Relaxed structures from a DFT study of dicobalt hexacarbonyl tert-butylacetylene adsorbed on bare anatase TiO2(101)

They can include metastable forms and reference structures, such as a clean host or a free molecule. Learned potentials proposed many of the starting structures, and made any amorphous part.

A slab (C12Co2H10O166Ti80), relaxed in r2SCAN+rVV10 with the first 60 atoms held:
270
Lattice="15.2732 0 0 -6.3596 12.6643 0 0 0 37" pbc="T T F"
O 1.022 1.132 5
O 8.659 1.132 5
O -1.777 3.665 5
O 5.859 3.665 5
O 3.06 6.198 5
O 10.697 6.198 5
O 0.261 8.731 5
O 7.897 8.731 5
O -2.538 11.264 5
O 5.098 11.264 5
O 3.832 1.424 5.66
O 11.469 1.424 5.66
O 1.033 3.957 5.66
O 8.669 3.957 5.66
O -1.767 6.49 5.66
O 5.87 6.49 5.66
O 3.071 9.023 5.66
O 10.707 9.023 5.66
O 0.272 11.556 5.66
O 7.908 11.556 5.66
Ti 2.092 2.314 5.878
Ti 9.729 2.314 5.878
Ti -0.707 4.847 5.878
Ti 6.929 4.847 5.878
Ti -3.506 7.38 5.878
Ti 4.13 7.38 5.878
Ti 1.331 9.913 5.878
Ti 8.968 9.913 5.878
Ti -1.468 12.445 5.878
Ti 6.168 12.445 5.878
Ti 0.23 0.257 6.408
Ti 7.866 0.257 6.408
O 6.208 1.238 6.402
O 13.845 1.238 6.402
Ti 5.067 2.79 6.408
Ti 12.704 2.79 6.408
O 3.409 3.77 6.402
O 11.046 3.77 6.402
Ti 2.268 5.323 6.408
Ti 9.905 5.323 6.408
O 0.61 6.303 6.402
O 8.247 6.303 6.402
Ti -0.531 7.856 6.408
Ti 7.105 7.856 6.408
O -2.189 8.836 6.402
O 5.447 8.836 6.402
Ti -3.331 10.389 6.408
Ti 4.306 10.389 6.408
O -4.988 11.369 6.402
O 2.648 11.369 6.402
O 1.455 1.611 7.378
O 9.092 1.611 7.378
O -1.344 4.144 7.378
O 6.293 4.144 7.378
O 3.494 6.676 7.378
O 11.13 6.676 7.378
O 0.694 9.209 7.378
O 8.331 9.209 7.378
O -2.105 11.742 7.378
O 5.532 11.742 7.378
O 4.782 2.473 8.448
O 12.418 2.474 8.45
O 9.619 5.005 8.45
O -0.815 7.538 8.45
O 6.819 7.538 8.45
O -3.615 10.072 8.447
O 4.02 10.071 8.45
O 8.859 12.605 8.447
O 1.982 5.006 8.451
O 1.222 12.603 8.452
Ti 1.117 1.238 9.319
Ti 8.75 1.234 9.322
Ti -1.684 3.768 9.322
Ti 5.955 3.769 9.319
Ti 3.153 6.299 9.322
Ti 10.791 6.299 9.322
Ti 0.357 8.833 9.322
Ti 7.99 8.833 9.321
Ti -2.44 11.367 9.319
Ti 5.19 11.367 9.322
O 2.783 0.265 9.384
O 10.418 0.265 9.386
O -0.016 2.799 9.385
O 7.62 2.798 9.386
O 4.821 5.331 9.385
O 12.458 5.33 9.386
O 2.023 7.863 9.386
O 9.658 7.863 9.384
O -0.776 10.396 9.386
O 6.858 10.396 9.384
O 5.191 0.11 9.924
O 12.825 0.112 9.921
O 2.39 2.644 9.924
O 10.027 2.644 9.925
O -0.409 5.177 9.926
O 7.228 5.177 9.926
O -3.207 7.709 9.921
O 4.429 7.709 9.927
O 1.63 10.242 9.927
O 9.266 10.243 9.92
Ti 4.045 1.659 9.985
Ti 11.681 1.661 9.989
Ti 1.245 4.194 9.994
Ti 8.884 4.193 9.991
Ti -1.553 6.727 9.989
Ti 6.084 6.727 9.991
Ti -4.353 9.258 9.983
Ti 3.286 9.258 9.99
Ti 0.487 11.79 9.995
Ti 8.12 11.791 9.983
O 8.037 0.448 10.849
O 0.399 0.452 10.844
O 5.241 2.983 10.844
O 12.876 2.98 10.847
O 2.441 5.512 10.848
O 10.076 5.513 10.846
O -0.358 8.047 10.847
O 7.276 8.046 10.846
O -3.154 10.577 10.844
O 4.477 10.581 10.846
O 3.763 1.346 11.945
O 10.638 8.943 11.945
O 7.836 11.477 11.945
O 11.397 1.345 11.954
O 0.959 3.877 11.96
O 8.598 3.876 11.958
O -1.836 6.411 11.953
O 5.799 6.408 11.958
O 3.001 8.943 11.956
O 0.201 11.472 11.962
Ti 0.118 0.139 12.8
Ti 7.75 0.13 12.814
Ti 4.96 2.67 12.8
Ti 12.59 2.666 12.812
Ti 2.155 5.193 12.813
Ti 9.791 5.195 12.813
Ti -0.639 7.729 12.812
Ti 6.989 7.728 12.813
Ti -3.434 10.264 12.8
Ti 4.19 10.266 12.813
O 6.612 1.683 12.877
O 14.244 1.681 12.881
O 3.813 4.216 12.877
O 11.446 4.215 12.876
O 1.015 6.747 12.877
O 8.646 6.747 12.871
O -1.786 9.278 12.881
O 5.847 9.28 12.871
O -4.583 11.816 12.861
O 3.048 11.815 12.877
O 1.377 1.529 13.415
O 9.016 1.528 13.42
O -1.421 4.061 13.415
O 6.218 4.061 13.422
O 3.42 6.593 13.418
O 11.055 6.595 13.408
O 0.622 9.123 13.419
O 8.255 9.127 13.408
O -2.177 11.655 13.416
O 5.456 11.661 13.411
Ti 3.044 0.553 13.465
Ti 10.682 0.56 13.48
Ti 0.244 3.092 13.496
Ti 7.886 3.09 13.488
Ti -2.552 5.626 13.478
Ti 5.085 5.624 13.488
Ti 2.29 8.154 13.483
Ti 9.919 8.154 13.464
Ti -0.51 10.684 13.498
Ti 7.12 10.687 13.465
O 4.224 1.857 14.336
O -1.373 6.915 14.35
O -4.182 9.453 14.338
O 8.296 11.981 14.339
O 11.85 1.858 14.351
O 1.421 4.385 14.354
O 9.054 4.391 14.354
O 6.258 6.923 14.354
O 3.46 9.455 14.354
O 0.661 11.984 14.356
O 2.715 0.189 15.394
O 10.347 0.185 15.425
O -0.108 2.732 15.444
O 7.552 2.717 15.435
O 4.748 5.257 15.436
O 12.38 5.258 15.422
O 1.961 7.779 15.427
O 9.59 7.78 15.411
O -0.83 10.297 15.445
O 6.783 10.32 15.411
Ti 3.953 1.556 16.348
O 5.606 0.564 16.382
O 13.227 0.568 16.389
Ti 11.571 1.548 16.394
O 2.803 3.101 16.379
O 10.425 3.101 16.398
Ti 1.14 4.067 16.397
Ti 8.769 4.079 16.401
O 0.003 5.621 16.396
O 7.636 5.637 16.398
Ti -1.654 6.605 16.392
Ti 5.976 6.611 16.402
O -2.794 8.157 16.389
O 4.842 8.166 16.4
Ti -4.444 9.147 16.353
Ti 3.18 9.141 16.398
O 2.04 10.692 16.404
O 9.672 10.692 16.389
Ti 0.377 11.672 16.398
Ti 8.02 11.688 16.354
Ti 6.916 2.014 16.938
Ti 4.114 4.55 16.938
Ti 11.743 4.558 16.922
Ti 1.322 7.075 16.925
Ti 8.958 7.095 16.918
Ti 6.16 9.626 16.918
Ti 3.355 12.149 16.927
Ti -4.277 12.156 16.899
Ti -0.739 2.022 16.958
Ti -1.476 9.601 16.959
O 0.347 0.385 17.068
O 5.175 2.906 17.138
O 12.798 2.917 17.14
O -0.413 7.962 17.142
O -3.213 10.518 17.067
O 7.974 0.372 17.157
O 2.375 5.434 17.16
O 10.007 5.448 17.154
O 7.216 7.981 17.153
O 4.418 10.507 17.152
O 3.16 0.682 17.754
O 10.783 0.671 17.803
O 0.368 3.195 17.816
O 7.98 3.208 17.811
O -2.45 5.733 17.8
O 5.189 5.736 17.811
O 2.389 8.264 17.805
O 10.028 8.289 17.787
O -0.416 10.818 17.816
O 7.244 10.808 17.787
H -5.304 11.003 18.819
O 14.111 1.201 19.404
O -2.238 9.092 19.398
C -4.912 11.437 19.736
O 5.245 0.513 19.81
O 2.781 2.73 19.819
C -0.237 0.862 20
C -2.663 9.981 19.995
C 2.2 1.796 20.12
C -1.982 12.502 20.115
H 9.617 8.625 20.237
H 7.677 10.322 20.206
Co 1.259 0.407 20.76
Co -3.265 11.422 20.756
C -5.19 11.126 21.021
C 9.649 8.736 21.323
C 7.765 10.392 21.292
H 7.422 11.382 21.601
H 10.666 8.526 21.662
H 7.108 9.648 21.748
C 9.212 10.147 21.75
H 8.982 7.998 21.772
C 1.134 0.861 22.482
C -2.797 11.335 22.477
C 9.303 10.279 23.267
O 1.044 1.155 23.581
H -4.955 10.105 23.623
O -2.495 11.264 23.575
H 8.983 11.267 23.601
H 8.652 9.541 23.738

A slab (C12Co2H10O166Ti80), relaxed in r2SCAN+rVV10 with the first 60 atoms held:
270
Lattice="15.2732 0 0 -6.3596 12.6643 0 0 0 37" pbc="T T F"
O 1.022 1.132 5
O 8.659 1.132 5
O -1.777 3.665 5
O 5.859 3.665 5
O 3.06 6.198 5
O 10.697 6.198 5
O 0.261 8.731 5
O 7.897 8.731 5
O -2.538 11.264 5
O 5.098 11.264 5
O 3.832 1.424 5.66
O 11.469 1.424 5.66
O 1.033 3.957 5.66
O 8.669 3.957 5.66
O -1.767 6.49 5.66
O 5.87 6.49 5.66
O 3.071 9.023 5.66
O 10.707 9.023 5.66
O 0.272 11.556 5.66
O 7.908 11.556 5.66
Ti 2.092 2.314 5.878
Ti 9.729 2.314 5.878
Ti -0.707 4.847 5.878
Ti 6.929 4.847 5.878
Ti -3.506 7.38 5.878
Ti 4.13 7.38 5.878
Ti 1.331 9.913 5.878
Ti 8.968 9.913 5.878
Ti -1.468 12.445 5.878
Ti 6.168 12.445 5.878
Ti 0.23 0.257 6.408
Ti 7.866 0.257 6.408
O 6.208 1.238 6.402
O 13.845 1.238 6.402
Ti 5.067 2.79 6.408
Ti 12.704 2.79 6.408
O 3.409 3.77 6.402
O 11.046 3.77 6.402
Ti 2.268 5.323 6.408
Ti 9.905 5.323 6.408
O 0.61 6.303 6.402
O 8.247 6.303 6.402
Ti -0.531 7.856 6.408
Ti 7.105 7.856 6.408
O -2.189 8.836 6.402
O 5.447 8.836 6.402
Ti -3.331 10.389 6.408
Ti 4.306 10.389 6.408
O -4.988 11.369 6.402
O 2.648 11.369 6.402
O 1.455 1.611 7.378
O 9.092 1.611 7.378
O -1.344 4.144 7.378
O 6.293 4.144 7.378
O 3.494 6.676 7.378
O 11.13 6.676 7.378
O 0.694 9.209 7.378
O 8.331 9.209 7.378
O -2.105 11.742 7.378
O 5.532 11.742 7.378
O 12.419 2.474 8.449
O 1.984 5.005 8.45
O 9.619 5.005 8.448
O -0.815 7.539 8.449
O 6.82 7.539 8.448
O -3.615 10.073 8.448
O 4.02 10.072 8.449
O 8.859 12.606 8.448
O 4.782 2.471 8.453
O 1.22 12.603 8.453
Ti 1.119 1.236 9.321
Ti 8.749 1.232 9.322
Ti -1.681 3.767 9.321
Ti 5.952 3.765 9.323
Ti 3.155 6.301 9.322
Ti 10.792 6.3 9.32
Ti 0.356 8.835 9.321
Ti 7.99 8.836 9.32
Ti -2.443 11.368 9.319
Ti 5.191 11.369 9.322
O 2.785 0.265 9.386
O 10.418 0.266 9.386
O -0.014 2.799 9.384
O 7.619 2.797 9.387
O 4.822 5.33 9.385
O 12.459 5.331 9.384
O 2.022 7.864 9.385
O 9.658 7.864 9.384
O -0.777 10.397 9.386
O 6.859 10.398 9.384
O 5.19 0.111 9.93
O 12.826 0.113 9.923
O 2.392 2.643 9.929
O 10.027 2.644 9.923
O -0.407 5.177 9.925
O 7.229 5.177 9.923
O -3.207 7.71 9.919
O 4.429 7.71 9.924
O 1.629 10.243 9.928
O 9.266 10.244 9.92
Ti 4.047 1.661 9.997
Ti 11.681 1.663 9.987
Ti 1.248 4.194 9.989
Ti 8.883 4.193 9.987
Ti -1.553 6.726 9.987
Ti 6.085 6.725 9.986
Ti -4.355 9.256 9.985
Ti 3.286 9.259 9.988
Ti 0.485 11.791 9.999
Ti 8.121 11.794 9.985
O 0.404 0.449 10.845
O 8.037 0.447 10.85
O 5.239 2.98 10.85
O 12.878 2.981 10.845
O 2.443 5.514 10.847
O 10.079 5.513 10.844
O -0.359 8.048 10.846
O 7.275 8.05 10.844
O -3.156 10.58 10.846
O 4.476 10.582 10.845
O -1.838 6.412 11.95
O 10.636 8.942 11.943
O 7.84 11.479 11.949
O 3.763 1.339 11.966
O 11.398 1.349 11.953
O 0.964 3.879 11.955
O 8.6 3.878 11.953
O 5.8 6.411 11.951
O 3.001 8.945 11.954
O 0.196 11.474 11.968
Ti 0.123 0.135 12.809
Ti 7.748 0.129 12.815
Ti 4.953 2.66 12.818
Ti 12.595 2.665 12.811
Ti 2.159 5.198 12.812
Ti 9.795 5.197 12.81
Ti -0.639 7.734 12.805
Ti 6.989 7.736 12.807
Ti -3.437 10.269 12.795
Ti 4.191 10.269 12.811
O 6.609 1.682 12.88
O 14.25 1.684 12.873
O 3.812 4.213 12.878
O 11.45 4.215 12.871
O 1.016 6.75 12.873
O 8.647 6.748 12.864
O -1.785 9.282 12.881
O 5.847 9.284 12.873
O -4.582 11.816 12.877
O 3.047 11.816 12.879
O 1.382 1.529 13.419
O 9.016 1.53 13.415
O -1.416 4.061 13.412
O 6.219 4.061 13.413
O 3.422 6.594 13.412
O 11.056 6.593 13.413
O 0.62 9.125 13.424
O 8.253 9.13 13.409
O -2.183 11.655 13.44
O 5.455 11.665 13.406
Ti 3.048 0.557 13.501
Ti 10.681 0.564 13.478
Ti 0.251 3.093 13.48
Ti 7.886 3.091 13.478
Ti -2.55 5.622 13.474
Ti 5.089 5.622 13.476
Ti 9.914 8.15 13.466
Ti 2.291 8.156 13.478
Ti -0.514 10.686 13.509
Ti 7.121 10.695 13.471
O 9.06 4.389 14.349
O -1.37 6.91 14.342
O 6.257 6.923 14.347
O -4.183 9.45 14.329
O 8.294 11.992 14.345
O 4.223 1.853 14.362
O 11.856 1.859 14.35
O 1.426 4.386 14.352
O 3.458 9.459 14.351
O 0.659 11.991 14.361
O 2.693 0.203 15.449
O 10.349 0.191 15.423
O -0.087 2.719 15.425
O 7.551 2.725 15.423
O 12.397 5.241 15.423
O 4.756 5.251 15.421
O 1.967 7.777 15.42
O 9.578 7.78 15.407
O 6.776 10.337 15.413
O -0.834 10.307 15.453
Ti -4.435 9.155 16.325
O 5.596 0.565 16.405
O 13.23 0.567 16.392
Ti 3.934 1.535 16.409
Ti 11.574 1.548 16.395
O 2.802 3.092 16.404
O 10.439 3.104 16.399
Ti 1.143 4.069 16.396
Ti 8.781 4.087 16.391
O 0.006 5.62 16.391
O 7.643 5.64 16.392
Ti -1.648 6.618 16.369
Ti 5.984 6.615 16.385
O -2.782 8.166 16.353
O 4.834 8.165 16.395
Ti 3.175 9.144 16.394
O 2.037 10.696 16.401
O 9.671 10.7 16.367
Ti 0.374 11.674 16.4
Ti 8.02 11.676 16.384
Ti -0.728 2.018 16.923
Ti 6.918 2.024 16.923
Ti 4.125 4.55 16.923
Ti 11.758 4.56 16.93
Ti 1.326 7.073 16.915
Ti 8.96 7.096 16.93
Ti 6.148 9.625 16.908
Ti 3.35 12.154 16.921
Ti -1.478 9.611 16.977
Ti -4.294 12.146 16.957
O 7.975 0.381 17.148
O 10.023 5.454 17.122
O -0.406 7.963 17.125
O 7.216 7.996 17.108
O -3.216 10.519 17.077
O 0.323 0.375 17.155
O 5.176 2.908 17.155
O 12.81 2.91 17.158
O 2.38 5.433 17.153
O 4.409 10.509 17.15
O 3.151 0.663 17.825
O 10.782 0.671 17.802
O 0.347 3.197 17.805
O 7.987 3.21 17.799
O 5.193 5.74 17.797
O -2.448 5.764 17.797
O 2.384 8.264 17.801
O 10.076 8.288 17.761
O -0.402 10.816 17.823
O 7.234 10.79 17.798
O -2.191 8.908 19.168
O 8.346 6.711 19.44
O -5.046 10.967 19.376
C -2.747 8.314 19.978
C 9.991 10.066 20.044
O 10.948 4.865 20.068
C 8.803 7.503 20.138
C 11.21 5.875 20.53
Co 9.606 8.713 21.146
Co -3.583 7.444 21.258
H -3.125 11.19 21.372
H -1.78 10.175 21.913
C 8.224 9.374 22.002
C -2.215 6.854 22.18
C -2.605 10.806 22.25
C -4.206 8.887 22.45
O 7.32 9.78 22.568
C 10.376 7.758 22.656
O -1.317 6.452 22.761
H -2.18 11.656 22.787
H -5.197 11.424 22.864
C -3.549 10.029 23.167
H 9.952 7.144 23.435
C -4.649 10.966 23.689
H -1.959 8.808 24.029
H 9.914 10.427 24.32
H -4.197 11.763 24.283
C -2.763 9.466 24.361
H -2.314 10.287 24.923
H -3.417 8.905 25.031

A slab (C12Co2H10O166Ti80), relaxed in r2SCAN+rVV10 with the first 60 atoms held:
270
Lattice="15.2732 0 0 -6.3596 12.6643 0 0 0 37" pbc="T T F"
O 1.022 1.132 5
O 8.659 1.132 5
O -1.777 3.665 5
O 5.859 3.665 5
O 3.06 6.198 5
O 10.697 6.198 5
O 0.261 8.731 5
O 7.897 8.731 5
O -2.538 11.264 5
O 5.098 11.264 5
O 3.832 1.424 5.66
O 11.469 1.424 5.66
O 1.033 3.957 5.66
O 8.669 3.957 5.66
O -1.767 6.49 5.66
O 5.87 6.49 5.66
O 3.071 9.023 5.66
O 10.707 9.023 5.66
O 0.272 11.556 5.66
O 7.908 11.556 5.66
Ti 2.092 2.314 5.878
Ti 9.729 2.314 5.878
Ti -0.707 4.847 5.878
Ti 6.929 4.847 5.878
Ti -3.506 7.38 5.878
Ti 4.13 7.38 5.878
Ti 1.331 9.913 5.878
Ti 8.968 9.913 5.878
Ti -1.468 12.445 5.878
Ti 6.168 12.445 5.878
Ti 0.23 0.257 6.408
Ti 7.866 0.257 6.408
O 6.208 1.238 6.402
O 13.845 1.238 6.402
Ti 5.067 2.79 6.408
Ti 12.704 2.79 6.408
O 3.409 3.77 6.402
O 11.046 3.77 6.402
Ti 2.268 5.323 6.408
Ti 9.905 5.323 6.408
O 0.61 6.303 6.402
O 8.247 6.303 6.402
Ti -0.531 7.856 6.408
Ti 7.105 7.856 6.408
O -2.189 8.836 6.402
O 5.447 8.836 6.402
Ti -3.331 10.389 6.408
Ti 4.306 10.389 6.408
O -4.988 11.369 6.402
O 2.648 11.369 6.402
O 1.455 1.611 7.378
O 9.092 1.611 7.378
O -1.344 4.144 7.378
O 6.293 4.144 7.378
O 3.494 6.676 7.378
O 11.13 6.676 7.378
O 0.694 9.209 7.378
O 8.331 9.209 7.378
O -2.105 11.742 7.378
O 5.532 11.742 7.378
O 4.782 2.474 8.449
O 12.419 2.473 8.449
O 1.983 5.005 8.448
O -0.818 7.538 8.448
O -3.618 10.071 8.449
O 4.023 10.072 8.446
O 1.222 12.606 8.445
O 9.618 5.005 8.454
O 6.821 7.538 8.451
O 8.858 12.603 8.452
Ti 1.113 1.234 9.323
Ti 8.755 1.238 9.317
Ti -1.683 3.769 9.321
Ti 5.955 3.767 9.322
Ti 3.157 6.298 9.321
Ti 10.788 6.299 9.323
Ti 0.354 8.832 9.32
Ti 7.992 8.833 9.323
Ti -2.448 11.367 9.321
Ti 5.195 11.367 9.319
O 2.781 0.266 9.386
O 10.421 0.266 9.385
O -0.017 2.798 9.386
O 7.622 2.799 9.386
O 4.823 5.33 9.386
O 12.457 5.331 9.385
O 2.022 7.862 9.383
O 9.658 7.863 9.387
O -0.779 10.396 9.383
O 6.86 10.397 9.386
O 5.188 0.112 9.919
O 12.827 0.111 9.927
O 2.39 2.644 9.923
O 10.027 2.644 9.927
O -0.409 5.177 9.924
O 7.229 5.176 9.929
O -3.208 7.71 9.926
O 4.43 7.709 9.922
O 1.63 10.243 9.917
O 9.266 10.242 9.927
Ti 4.045 1.662 9.988
Ti 11.683 1.661 9.988
Ti 1.247 4.194 9.988
Ti 8.883 4.194 9.997
Ti -1.554 6.727 9.988
Ti 6.085 6.727 9.992
Ti -4.351 9.258 9.99
Ti 3.282 9.256 9.982
Ti 0.481 11.79 9.981
Ti 8.123 11.791 9.995
O 0.399 0.448 10.85
O 8.037 0.451 10.842
O 5.241 2.98 10.846
O 12.876 2.983 10.846
O 2.442 5.512 10.844
O -0.36 8.046 10.843
O 7.278 8.048 10.849
O -3.163 10.582 10.846
O 4.481 10.578 10.843
O 10.076 5.513 10.851
O 3.001 8.942 11.942
O 0.199 11.477 11.939
O 3.761 1.346 11.952
O 11.399 1.346 11.951
O 0.964 3.877 11.954
O 8.596 3.875 11.967
O -1.839 6.41 11.954
O 5.802 6.41 11.957
O 10.634 8.944 11.957
O 7.837 11.472 11.964
Ti 0.112 0.131 12.816
Ti 7.757 0.139 12.792
Ti 4.957 2.666 12.812
Ti 12.594 2.669 12.809
Ti 2.159 5.195 12.811
Ti 9.789 5.194 12.818
Ti -0.645 7.729 12.81
Ti 6.995 7.73 12.816
Ti -3.45 10.266 12.813
Ti 4.201 10.265 12.795
O 6.611 1.683 12.881
O 14.246 1.683 12.878
O 3.814 4.216 12.874
O 11.447 4.217 12.88
O 1.012 6.746 12.865
O 8.651 6.748 12.879
O -1.792 9.28 12.864
O 5.851 9.28 12.881
O -4.592 11.814 12.879
O 3.053 11.817 12.864
O 1.379 1.529 13.415
O 9.014 1.528 13.421
O -1.418 4.063 13.416
O 6.218 4.059 13.424
O 3.421 6.593 13.41
O 11.055 6.594 13.419
O 0.618 9.126 13.402
O 8.256 9.125 13.426
O -2.183 11.662 13.405
O 5.458 11.656 13.418
Ti 3.045 0.562 13.478
Ti 10.683 0.556 13.472
Ti 0.25 3.093 13.48
Ti 7.884 3.092 13.503
Ti -2.552 5.626 13.482
Ti 5.088 5.625 13.483
Ti 2.281 8.151 13.464
Ti 9.925 8.156 13.486
Ti -0.521 10.684 13.459
Ti 7.126 10.687 13.498
O 4.214 1.859 14.348
O 11.858 1.857 14.347
O -1.377 6.924 14.35
O 3.457 9.45 14.332
O 0.656 11.983 14.328
O 1.421 4.391 14.35
O 9.056 4.386 14.362
O 6.265 6.915 14.353
O -4.178 9.455 14.354
O 8.294 11.986 14.36
O 2.71 0.189 15.422
O 10.355 0.186 15.407
O -0.085 2.721 15.424
O 4.75 5.253 15.428
O 12.389 5.258 15.426
O 1.947 7.774 15.406
O 9.591 7.782 15.431
O -0.861 10.313 15.399
O 6.792 10.31 15.45
O 7.539 2.722 15.457
Ti 3.195 9.145 16.34
Ti 0.382 11.695 16.329
O 5.601 0.577 16.369
O 13.237 0.564 16.396
Ti 3.94 1.55 16.393
Ti 11.581 1.55 16.377
O 2.796 3.1 16.394
O 10.436 3.098 16.396
Ti 1.138 4.083 16.397
Ti 8.773 4.068 16.411
O 0.002 5.636 16.395
O 7.636 5.624 16.407
Ti -1.656 6.616 16.398
Ti 5.981 6.61 16.399
O -2.797 8.166 16.397
O 4.847 8.166 16.375
Ti -4.456 9.142 16.401
O 2.042 10.699 16.359
O 9.672 10.694 16.406
Ti 8.012 11.671 16.407
Ti -0.719 2.019 16.923
Ti 4.112 4.555 16.928
Ti 11.754 4.555 16.925
Ti 1.321 7.094 16.924
Ti 8.956 7.081 16.931
Ti -1.477 9.627 16.919
Ti 3.355 12.148 16.903
Ti -4.281 12.152 16.923
Ti 6.907 2.017 16.97
Ti 6.154 9.611 16.96
O 7.979 0.372 17.12
O 12.812 2.909 17.142
O 2.375 5.446 17.149
O -0.415 7.988 17.132
O -3.22 10.511 17.143
O 4.41 10.508 17.13
O 0.338 0.376 17.152
O 5.167 2.911 17.158
O 10.013 5.438 17.157
O 7.215 7.968 17.157
O 3.155 0.666 17.8
O 10.786 0.671 17.781
O 0.346 3.206 17.802
O 7.999 3.196 17.83
O -2.447 5.737 17.802
O 5.179 5.744 17.806
O 2.411 8.291 17.764
O 10.026 8.266 17.807
O -0.393 10.833 17.754
O 7.219 10.811 17.825
H 2.068 10.76 18.693
O 6.204 0.836 19.577
H 9.394 1.141 19.726
O 4.951 8.757 19.7
H 4.992 11.992 19.738
C 2.112 10.831 19.768
O 0.951 7.161 20.035
O -1.456 9.372 20.032
C 0.138 12.583 20.201
C 3.997 9 20.288
C -0.631 10.052 20.445
C 1.537 8.047 20.463
C 9.493 1.147 20.811
C 4.984 12.099 20.822
C 2.62 11.402 20.874
Co 2.482 9.441 21.046
Co 0.672 11.128 21.012
H 12.039 0.234 21.086
H 10.236 1.903 21.076
H 8.54 1.443 21.253
H 5.349 11.174 21.272
C 3.584 12.446 21.356
C 2.715 9.205 22.805
C 0.387 11.377 22.762
C 3.634 12.511 22.882
H 10.701 0.618 23.192
H 9.019 0.098 23.301
H 3.963 11.563 23.309
O 2.852 9.054 23.928
O 0.204 11.518 23.88
